Relaxed structures from a DFT study of Ru(acac)2(CO)2 adsorbed on Ru(0001) precovered with 1.3 acac per nm²

They can include metastable forms and reference structures, such as a clean host or a free molecule. Learned potentials proposed many of the starting structures, and made any amorphous part.

A slab (C22H28O10Ru101), relaxed in rev-vdW-DF2 with the first 50 atoms held:
161
Lattice="13.5531 0 0 -6.7765 11.7373 0 0 0 27.5" pbc="T T F"
Ru 0 1.565 6
Ru 2.711 1.565 6
Ru 5.421 1.565 6
Ru 8.132 1.565 6
Ru 10.842 1.565 6
Ru -1.355 3.912 6
Ru 1.355 3.912 6
Ru 4.066 3.912 6
Ru 6.777 3.912 6
Ru 9.487 3.912 6
Ru -2.711 6.26 6
Ru 0 6.26 6
Ru 2.711 6.26 6
Ru 5.421 6.26 6
Ru 8.132 6.26 6
Ru -4.066 8.607 6
Ru -1.355 8.607 6
Ru 1.355 8.607 6
Ru 4.066 8.607 6
Ru 6.776 8.607 6
Ru -5.421 10.955 6
Ru -2.711 10.955 6
Ru 0 10.955 6
Ru 2.711 10.955 6
Ru 5.421 10.955 6
Ru 1.355 0.782 8.138
Ru 4.066 0.782 8.138
Ru 6.777 0.782 8.138
Ru 9.487 0.782 8.138
Ru 12.198 0.782 8.138
Ru 0 3.13 8.138
Ru 2.711 3.13 8.138
Ru 5.421 3.13 8.138
Ru 8.132 3.13 8.138
Ru 10.843 3.13 8.138
Ru -1.355 5.477 8.138
Ru 1.355 5.477 8.138
Ru 4.066 5.477 8.138
Ru 6.777 5.477 8.138
Ru 9.487 5.477 8.138
Ru -2.711 7.825 8.138
Ru 0 7.825 8.138
Ru 2.711 7.825 8.138
Ru 5.421 7.825 8.138
Ru 8.132 7.825 8.138
Ru -4.066 10.172 8.138
Ru -1.355 10.172 8.138
Ru 1.355 10.172 8.138
Ru 4.066 10.172 8.138
Ru 6.777 10.172 8.138
Ru 5.404 1.552 10.239
Ru 5.421 10.946 10.242
Ru -2.715 10.955 10.231
Ru -0.004 1.57 10.272
Ru 2.704 1.578 10.258
Ru 8.143 1.576 10.293
Ru 10.843 1.553 10.268
Ru -1.351 3.91 10.28
Ru 1.356 3.916 10.284
Ru 4.052 3.924 10.26
Ru 6.796 3.928 10.255
Ru 9.493 3.906 10.259
Ru -2.699 6.266 10.285
Ru 0.005 6.269 10.292
Ru 2.704 6.256 10.275
Ru 5.415 6.269 10.267
Ru 8.127 6.263 10.268
Ru -4.053 8.601 10.271
Ru -1.362 8.602 10.268
Ru 1.356 8.605 10.297
Ru 4.059 8.604 10.28
Ru 6.776 8.595 10.264
Ru 0.009 10.936 10.295
Ru -5.421 10.952 10.264
Ru 2.725 10.964 10.278
Ru 1.339 0.754 12.348
Ru 6.698 0.775 12.312
Ru -0.003 3.149 12.327
Ru 5.437 3.079 12.26
Ru -1.346 5.406 12.329
Ru 9.502 5.436 12.303
Ru 1.331 5.492 12.343
Ru 2.691 7.797 12.331
Ru 8.172 7.819 12.341
Ru 5.442 7.861 12.324
Ru 6.773 10.163 12.296
Ru 4.082 0.778 12.361
Ru 12.247 0.757 12.385
Ru 10.811 3.124 12.367
Ru 2.721 3.197 12.426
Ru 8.058 3.15 12.4
Ru 4.079 5.474 12.352
Ru 6.776 5.498 12.399
Ru -0.02 7.818 12.385
Ru 4.118 10.12 12.419
Ru -4.085 10.165 12.367
Ru -1.361 10.231 12.392
Ru 1.405 10.208 12.357
Ru 9.436 0.81 12.459
Ru -2.726 7.729 12.474
C 2.956 1.759 13.855
O 10.39 1.906 14.05
O -4.144 7.963 14.092
O -1.351 8.049 14.074
O 2.207 11.247 14.091
O 5.937 2.547 14.223
O 1.995 1.069 14.356
C 11.529 1.173 14.365
C 7.166 3.219 14.431
O 4.571 5.066 14.356
C -4.093 9.331 14.373
C -1.466 9.409 14.373
C 3.428 10.632 14.389
C 7.047 4.683 14.512
C 5.881 5.511 14.477
C -2.805 9.989 14.456
C 4.624 11.466 14.467
H 5.313 7.595 14.682
H 7.387 9.493 14.948
H -0.901 2.905 14.996
H 7.917 5.171 14.965
H -2.835 10.965 14.951
H 5.46 10.991 14.988
Ru 4.03 3.138 15.069
H 2.638 8.728 15.085
H 0.543 9.565 15.123
C 5.932 6.832 15.2
H 8.132 1.496 15.315
C 12.44 1.879 15.341
H 6.96 7.207 15.282
C -5.172 9.774 15.336
C 3.286 9.548 15.436
C -0.469 9.869 15.409
H -0.157 1.351 15.451
C 7.964 2.56 15.534
H -5.135 10.861 15.482
H -0.487 10.964 15.514
H 8.943 3.042 15.656
C 2.424 3.731 15.728
H 4.264 9.127 15.697
O 3.967 1.362 16.156
O 1.43 4.115 16.19
H 5.495 6.698 16.206
H 11.947 1.949 16.328
H -5.027 9.267 16.308
H 2.837 9.981 16.349
H -0.709 9.403 16.384
H 7.402 2.639 16.482
O 5.117 3.954 16.656
C 4.216 1.248 17.409
H -2.367 10.847 17.397
C 5.207 3.49 17.843
H -3.967 11.442 17.863
C -2.887 11.626 17.973
C 4.745 2.232 18.256
H 6.919 4.619 18.45
C 5.906 4.4 18.819
H 5.366 5.358 18.875
H -2.61 11.54 19.03
H 4.885 1.966 19.302
H 5.973 3.961 19.821

A slab (C22H28O10Ru101), relaxed in rev-vdW-DF2 with the first 50 atoms held:
161
Lattice="13.5531 0 0 -6.7765 11.7373 0 0 0 27.5" pbc="T T F"
Ru 0 1.565 6
Ru 2.711 1.565 6
Ru 5.421 1.565 6
Ru 8.132 1.565 6
Ru 10.842 1.565 6
Ru -1.355 3.912 6
Ru 1.355 3.912 6
Ru 4.066 3.912 6
Ru 6.777 3.912 6
Ru 9.487 3.912 6
Ru -2.711 6.26 6
Ru 0 6.26 6
Ru 2.711 6.26 6
Ru 5.421 6.26 6
Ru 8.132 6.26 6
Ru -4.066 8.607 6
Ru -1.355 8.607 6
Ru 1.355 8.607 6
Ru 4.066 8.607 6
Ru 6.776 8.607 6
Ru -5.421 10.955 6
Ru -2.711 10.955 6
Ru 0 10.955 6
Ru 2.711 10.955 6
Ru 5.421 10.955 6
Ru 1.355 0.782 8.138
Ru 4.066 0.782 8.138
Ru 6.777 0.782 8.138
Ru 9.487 0.782 8.138
Ru 12.198 0.782 8.138
Ru 0 3.13 8.138
Ru 2.711 3.13 8.138
Ru 5.421 3.13 8.138
Ru 8.132 3.13 8.138
Ru 10.843 3.13 8.138
Ru -1.355 5.477 8.138
Ru 1.355 5.477 8.138
Ru 4.066 5.477 8.138
Ru 6.777 5.477 8.138
Ru 9.487 5.477 8.138
Ru -2.711 7.825 8.138
Ru 0 7.825 8.138
Ru 2.711 7.825 8.138
Ru 5.421 7.825 8.138
Ru 8.132 7.825 8.138
Ru -4.066 10.172 8.138
Ru -1.355 10.172 8.138
Ru 1.355 10.172 8.138
Ru 4.066 10.172 8.138
Ru 6.777 10.172 8.138
Ru -4.064 8.608 10.248
Ru -0.01 1.569 10.277
Ru 2.716 1.567 10.275
Ru 5.413 1.568 10.292
Ru 8.129 1.576 10.265
Ru 10.844 1.574 10.267
Ru -1.35 3.912 10.267
Ru 1.366 3.906 10.289
Ru 4.062 3.918 10.297
Ru 6.787 3.908 10.273
Ru 9.496 3.917 10.26
Ru 8.127 6.237 10.265
Ru -2.711 6.259 10.265
Ru -0.003 6.262 10.284
Ru 2.711 6.262 10.273
Ru 5.415 6.255 10.285
Ru -1.361 8.613 10.272
Ru 1.353 8.601 10.278
Ru 4.072 8.604 10.283
Ru 6.771 8.621 10.263
Ru -2.712 10.945 10.267
Ru 2.719 10.946 10.263
Ru -5.427 10.959 10.26
Ru -0.007 10.957 10.274
Ru 5.423 10.963 10.288
Ru 1.359 0.791 12.32
Ru 6.788 0.767 12.304
Ru 9.453 0.75 12.294
Ru 0.044 3.136 12.327
Ru 2.709 3.064 12.327
Ru 10.838 3.18 12.348
Ru 1.31 5.448 12.341
Ru -1.355 5.469 12.311
Ru 6.813 5.483 12.313
Ru 9.472 5.52 12.326
Ru 2.707 7.824 12.347
Ru 8.131 7.809 12.3
Ru -0.045 7.866 12.347
Ru 1.359 10.177 12.291
Ru 6.835 10.165 12.316
Ru 4.068 0.746 12.369
Ru 12.223 0.795 12.42
Ru 5.409 3.131 12.363
Ru 4.074 5.459 12.443
Ru -2.755 7.778 12.405
Ru 5.469 7.825 12.351
Ru -4.131 10.16 12.403
Ru 4.078 10.159 12.381
Ru 8.175 3.108 12.525
Ru -1.27 10.208 12.485
O -0.822 8.868 14.106
H 3.812 9.451 14.117
O -2.222 11.285 14.087
C 7.215 2.992 14.165
O 9.507 0.504 14.366
H 0.941 5.526 14.377
C 3.036 6.22 14.411
O 2.801 7.531 14.378
C -2.046 8.25 14.38
C -3.364 10.533 14.373
C 3.987 11.727 14.404
O 10.795 3.024 14.451
O 5.684 7.681 14.48
C -3.238 9.084 14.467
C 11.912 0.836 14.596
C 11.907 2.265 14.593
O 6.07 3.118 14.59
C 4.387 5.682 14.609
C 4.065 10.305 14.858
H 2.278 0.502 15.044
H -0.463 4.014 15.023
C 1.893 5.413 14.976
H -1.181 6.382 15.019
H -4.077 8.6 14.976
H 12.784 0.372 15.064
H 2.128 4.349 15.089
H 4.41 4.713 15.113
C 5.363 6.636 15.105
Ru 8.946 2.378 15.245
H 0.421 2.466 15.245
C -0.551 2.97 15.348
H 5.049 10.043 15.265
C -1.921 7.117 15.374
C -4.274 11.212 15.376
H -2.881 6.601 15.513
H -5.218 10.657 15.479
H 3.261 10.119 15.592
O 7.403 1.273 16.037
H 1.614 5.856 15.952
C 8.719 3.963 16.112
H -0.396 10.441 16.09
H -0.853 2.971 16.414
H -1.578 7.51 16.351
H -3.778 11.264 16.364
C 5.904 6.448 16.49
H 6.828 7.019 16.633
O 8.694 4.975 16.689
H 6.077 5.386 16.704
O 10.202 1.686 16.765
C 7.561 0.3 16.852
H -1.333 11.721 16.872
C -0.411 11.13 16.954
H 5.144 6.809 17.206
C 8.714 0.017 17.61
C 9.919 0.726 17.569
H 11.935 0.094 17.919
H -0.406 10.542 17.88
H 1.873 10.924 18.311
C 11.041 0.358 18.506
H 11.306 1.232 19.121
H 4.001 11.258 19.163

A slab (C22H28O10Ru101), relaxed in rev-vdW-DF2 with the first 50 atoms held:
161
Lattice="13.5531 0 0 -6.7765 11.7373 0 0 0 27.5" pbc="T T F"
Ru 0 1.565 6
Ru 2.711 1.565 6
Ru 5.421 1.565 6
Ru 8.132 1.565 6
Ru 10.842 1.565 6
Ru -1.355 3.912 6
Ru 1.355 3.912 6
Ru 4.066 3.912 6
Ru 6.777 3.912 6
Ru 9.487 3.912 6
Ru -2.711 6.26 6
Ru 0 6.26 6
Ru 2.711 6.26 6
Ru 5.421 6.26 6
Ru 8.132 6.26 6
Ru -4.066 8.607 6
Ru -1.355 8.607 6
Ru 1.355 8.607 6
Ru 4.066 8.607 6
Ru 6.776 8.607 6
Ru -5.421 10.955 6
Ru -2.711 10.955 6
Ru 0 10.955 6
Ru 2.711 10.955 6
Ru 5.421 10.955 6
Ru 1.355 0.782 8.138
Ru 4.066 0.782 8.138
Ru 6.777 0.782 8.138
Ru 9.487 0.782 8.138
Ru 12.198 0.782 8.138
Ru 0 3.13 8.138
Ru 2.711 3.13 8.138
Ru 5.421 3.13 8.138
Ru 8.132 3.13 8.138
Ru 10.843 3.13 8.138
Ru -1.355 5.477 8.138
Ru 1.355 5.477 8.138
Ru 4.066 5.477 8.138
Ru 6.777 5.477 8.138
Ru 9.487 5.477 8.138
Ru -2.711 7.825 8.138
Ru 0 7.825 8.138
Ru 2.711 7.825 8.138
Ru 5.421 7.825 8.138
Ru 8.132 7.825 8.138
Ru -4.066 10.172 8.138
Ru -1.355 10.172 8.138
Ru 1.355 10.172 8.138
Ru 4.066 10.172 8.138
Ru 6.777 10.172 8.138
Ru 5.404 1.551 10.247
Ru 5.417 10.951 10.228
Ru -0.002 1.576 10.271
Ru 2.708 1.576 10.263
Ru 8.137 1.579 10.296
Ru 10.835 1.559 10.271
Ru -1.36 3.923 10.283
Ru 1.354 3.913 10.279
Ru 4.052 3.922 10.258
Ru 6.795 3.928 10.257
Ru 9.49 3.917 10.27
Ru -2.696 6.271 10.278
Ru -0.003 6.267 10.264
Ru 2.707 6.262 10.27
Ru 5.419 6.27 10.268
Ru 8.135 6.254 10.263
Ru -4.063 8.606 10.276
Ru -1.356 8.597 10.275
Ru 1.351 8.617 10.289
Ru 4.057 8.607 10.272
Ru 6.77 8.604 10.261
Ru 0 10.943 10.305
Ru -5.427 10.965 10.267
Ru -2.709 10.963 10.262
Ru 2.716 10.967 10.278
Ru 1.331 0.766 12.348
Ru 6.688 0.764 12.328
Ru 5.437 3.08 12.261
Ru 10.817 3.091 12.349
Ru -0.003 3.163 12.328
Ru 1.355 5.484 12.325
Ru 9.511 5.532 12.34
Ru 2.705 7.791 12.324
Ru 5.421 7.867 12.321
Ru 8.083 7.865 12.301
Ru -4.128 10.171 12.304
Ru 6.789 10.152 12.303
Ru 4.09 0.759 12.384
Ru 12.23 0.768 12.353
Ru 2.719 3.189 12.422
Ru 8.063 3.163 12.395
Ru -1.311 5.427 12.438
Ru 4.083 5.477 12.351
Ru 6.774 5.511 12.404
Ru 0.07 7.83 12.442
Ru 4.104 10.137 12.392
Ru -1.405 10.181 12.375
Ru 1.393 10.206 12.364
Ru 9.448 0.825 12.464
Ru -2.807 7.863 12.45
C 2.922 1.732 13.839
O -1.932 8.966 14.041
O 10.428 1.899 14.087
O -3.305 6.565 14.067
O 2.214 11.224 14.097
O 5.942 2.547 14.214
O 1.977 1.045 14.362
C 11.563 1.137 14.352
C 7.168 3.216 14.434
O 4.577 5.068 14.36
C -2.087 5.957 14.391
C -0.886 6.785 14.441
C -0.786 8.242 14.383
C 3.44 10.611 14.378
C 4.638 11.435 14.447
C 7.051 4.677 14.524
C 5.889 5.507 14.486
H 5.295 7.577 14.716
H -0.641 2.745 14.88
H 5.483 10.942 14.936
H 7.926 5.164 14.967
H -0.067 6.317 14.993
H 2.768 8.644 15.012
Ru 4.029 3.129 15.055
H 10.642 4.125 15.196
C 5.942 6.827 15.215
H 0.285 9.928 15.226
H 8.123 1.473 15.288
C -1.005 1.788 15.291
H 6.963 7.228 15.266
C 3.335 9.504 15.402
H -0.13 1.146 15.452
C 7.952 2.531 15.531
C -2.255 4.949 15.502
C -0.027 8.911 15.502
H 8.926 3.008 15.687
C 2.427 3.733 15.698
H 4.332 9.155 15.694
H -1.286 4.539 15.81
H 0.857 8.324 15.775
O 4.006 1.324 16.053
O 1.435 4.16 16.137
H 5.541 6.681 16.235
H 12.063 1.997 16.262
H 2.821 9.887 16.302
H -2.707 5.463 16.371
H -0.688 8.968 16.386
H 7.374 2.582 16.472
O 5.092 3.919 16.663
H -2.256 10.747 16.884
C 4.393 1.111 17.251
C -2.577 11.42 17.691
C 5.277 3.369 17.805
H -3.652 11.238 17.849
C 4.942 2.052 18.139
H 6.931 4.582 18.415
H -2.035 11.191 18.616
C 5.958 4.257 18.814
H 5.354 5.163 18.971
H 5.189 1.709 19.142
H 6.111 3.752 19.775

A slab (C22H28O10Ru101), relaxed in rev-vdW-DF2 with the first 50 atoms held:
161
Lattice="13.5531 0 0 -6.7765 11.7373 0 0 0 27.5" pbc="T T F"
Ru 0 1.565 6
Ru 2.711 1.565 6
Ru 5.421 1.565 6
Ru 8.132 1.565 6
Ru 10.842 1.565 6
Ru -1.355 3.912 6
Ru 1.355 3.912 6
Ru 4.066 3.912 6
Ru 6.777 3.912 6
Ru 9.487 3.912 6
Ru -2.711 6.26 6
Ru 0 6.26 6
Ru 2.711 6.26 6
Ru 5.421 6.26 6
Ru 8.132 6.26 6
Ru -4.066 8.607 6
Ru -1.355 8.607 6
Ru 1.355 8.607 6
Ru 4.066 8.607 6
Ru 6.776 8.607 6
Ru -5.421 10.955 6
Ru -2.711 10.955 6
Ru 0 10.955 6
Ru 2.711 10.955 6
Ru 5.421 10.955 6
Ru 1.355 0.782 8.138
Ru 4.066 0.782 8.138
Ru 6.777 0.782 8.138
Ru 9.487 0.782 8.138
Ru 12.198 0.782 8.138
Ru 0 3.13 8.138
Ru 2.711 3.13 8.138
Ru 5.421 3.13 8.138
Ru 8.132 3.13 8.138
Ru 10.843 3.13 8.138
Ru -1.355 5.477 8.138
Ru 1.355 5.477 8.138
Ru 4.066 5.477 8.138
Ru 6.777 5.477 8.138
Ru 9.487 5.477 8.138
Ru -2.711 7.825 8.138
Ru 0 7.825 8.138
Ru 2.711 7.825 8.138
Ru 5.421 7.825 8.138
Ru 8.132 7.825 8.138
Ru -4.066 10.172 8.138
Ru -1.355 10.172 8.138
Ru 1.355 10.172 8.138
Ru 4.066 10.172 8.138
Ru 6.777 10.172 8.138
Ru 5.401 1.551 10.236
Ru 5.417 10.948 10.237
Ru -0.001 1.569 10.278
Ru 2.71 1.572 10.264
Ru 8.138 1.58 10.291
Ru 10.841 1.559 10.269
Ru -1.354 3.911 10.283
Ru 1.357 3.919 10.285
Ru 4.049 3.924 10.261
Ru 6.793 3.933 10.256
Ru 9.494 3.922 10.257
Ru -2.696 6.273 10.294
Ru -0.003 6.262 10.282
Ru 2.702 6.255 10.275
Ru 5.419 6.27 10.271
Ru 8.139 6.258 10.258
Ru -4.056 8.6 10.282
Ru -1.356 8.601 10.284
Ru 1.361 8.612 10.284
Ru 4.064 8.608 10.279
Ru 6.777 8.599 10.267
Ru 0.005 10.945 10.3
Ru -5.421 10.957 10.271
Ru -2.722 10.957 10.255
Ru 2.716 10.96 10.278
Ru 6.695 0.798 12.314
Ru 0.006 3.137 12.322
Ru 5.428 3.081 12.257
Ru 10.806 3.092 12.343
Ru 1.361 5.478 12.331
Ru 9.464 5.487 12.309
Ru 2.729 7.798 12.318
Ru 8.118 7.839 12.319
Ru 5.434 7.871 12.328
Ru 6.798 10.146 12.307
Ru -4.111 10.151 12.313
Ru 1.4 10.212 12.346
Ru 1.335 0.752 12.358
Ru 4.073 0.766 12.368
Ru 12.233 0.759 12.369
Ru 2.719 3.183 12.437
Ru 8.057 3.162 12.4
Ru -1.341 5.436 12.369
Ru 4.075 5.473 12.358
Ru 6.779 5.519 12.424
Ru -2.737 7.821 12.434
Ru 0.035 7.828 12.357
Ru 4.104 10.135 12.423
Ru -1.386 10.215 12.365
Ru 9.441 0.823 12.45
C 2.942 1.704 13.86
O 10.384 1.894 14.062
O 2.145 11.261 14.079
O 5.941 2.51 14.21
H -1.001 10.626 14.228
O 1.98 1.029 14.376
C 11.513 1.131 14.356
C 7.166 3.187 14.428
O 4.572 5.037 14.355
O -0.206 7.904 14.398
C -1.423 8.41 14.44
C 3.35 10.626 14.393
C 7.044 4.649 14.52
O -1.641 5.374 14.472
C 5.882 5.485 14.484
C 4.565 11.425 14.475
C -2.601 7.564 14.639
H 5.265 7.54 14.77
C -1.513 9.845 14.901
H -0.886 2.845 14.987
H 7.907 5.125 14.996
H 5.391 10.927 14.993
Ru 4.028 3.103 15.063
C -2.393 6.192 15.068
H -3.43 8.072 15.142
H 2.41 8.79 15.061
H -2.529 10.189 15.126
C 5.925 6.789 15.245
H 8.096 1.453 15.322
C 12.447 1.819 15.326
H 6.942 7.205 15.286
H -0.158 1.277 15.428
C 3.145 9.53 15.416
C 7.952 2.521 15.536
H 8.943 2.977 15.65
H 4.087 9.019 15.646
C 2.422 3.7 15.716
H -0.86 9.948 15.787
O 3.967 1.328 16.146
O 1.427 4.089 16.174
H 11.963 1.892 16.319
C -3.044 5.729 16.343
H 5.544 6.614 16.268
H 2.754 9.979 16.348
H 10.5 4.634 16.395
H 9.487 6.129 16.431
H 7.393 2.621 16.484
O 5.113 3.911 16.66
H -2.469 6.12 17.2
C 4.175 1.221 17.402
H -3.752 11.15 17.447
H -2.016 10.925 17.76
C 5.148 3.462 17.856
C -2.879 11.581 17.956
C 4.657 2.217 18.268
H 6.849 4.579 18.517
C 5.819 4.378 18.848
H 5.29 5.342 18.87
H -3.048 11.607 19.039
H 4.752 1.96 19.322
H 5.842 3.952 19.858
